Relaxed crystal structures

BeCO3 (I-4), relaxed in r2SCAN:
{"group": "I-4", "cell": {"a": 10.165, "c": 4.487}, "sites": [["Be", "8g", -0.1898, 0.1883, -0.2118], ["C", "8g", -0.0673, 0.2254, 0.2867], ["O", "8g", -0.1759, 0.2512, 0.1322], ["O", "8g", -0.0716, 0.2208, 0.567], ["O", "8g", 0.0356, 0.2082, 0.1379]]}

BeSiO3 (Ibam), relaxed in r2SCAN:
{"group": "Ibam", "cell": {"a": 10.88, "b": 8.638, "c": 4.874}, "sites": [["Be", "8f", 0.2597, 0, 0.25], ["Si", "8j", 0.0925, 0.2414, 0], ["O", "8j", 0.1881, 0.0972, 0], ["O", "8j", 0.168, 0.4033, 0], ["O", "8g", 0, 0.2302, 0.25]]}

BeCO3 (P42/mnm), relaxed in r2SCAN:
{"group": "P4_2/mnm", "cell": {"a": 6.205, "c": 6.185}, "sites": [["Be", "4e", 0, 0, 0.1991], ["C", "4f", 0.2776, 0.2776, 0], ["O", "4f", 0.1289, 0.1289, 0], ["O", "8j", 0.3419, 0.3419, 0.1821]]}

BeCO3 (Fddd), relaxed in r2SCAN:
{"group": "Fddd", "origin": 1, "cell": {"a": 11.232, "b": 12.094, "c": 7.48}, "sites": [["Be", "16f", 0, 0.1004, 0], ["C", "16e", 0.2188, 0, 0], ["O", "16e", 0.1015, 0, 0], ["O", "32h", 0.2735, 0.0765, 0.0789]]}
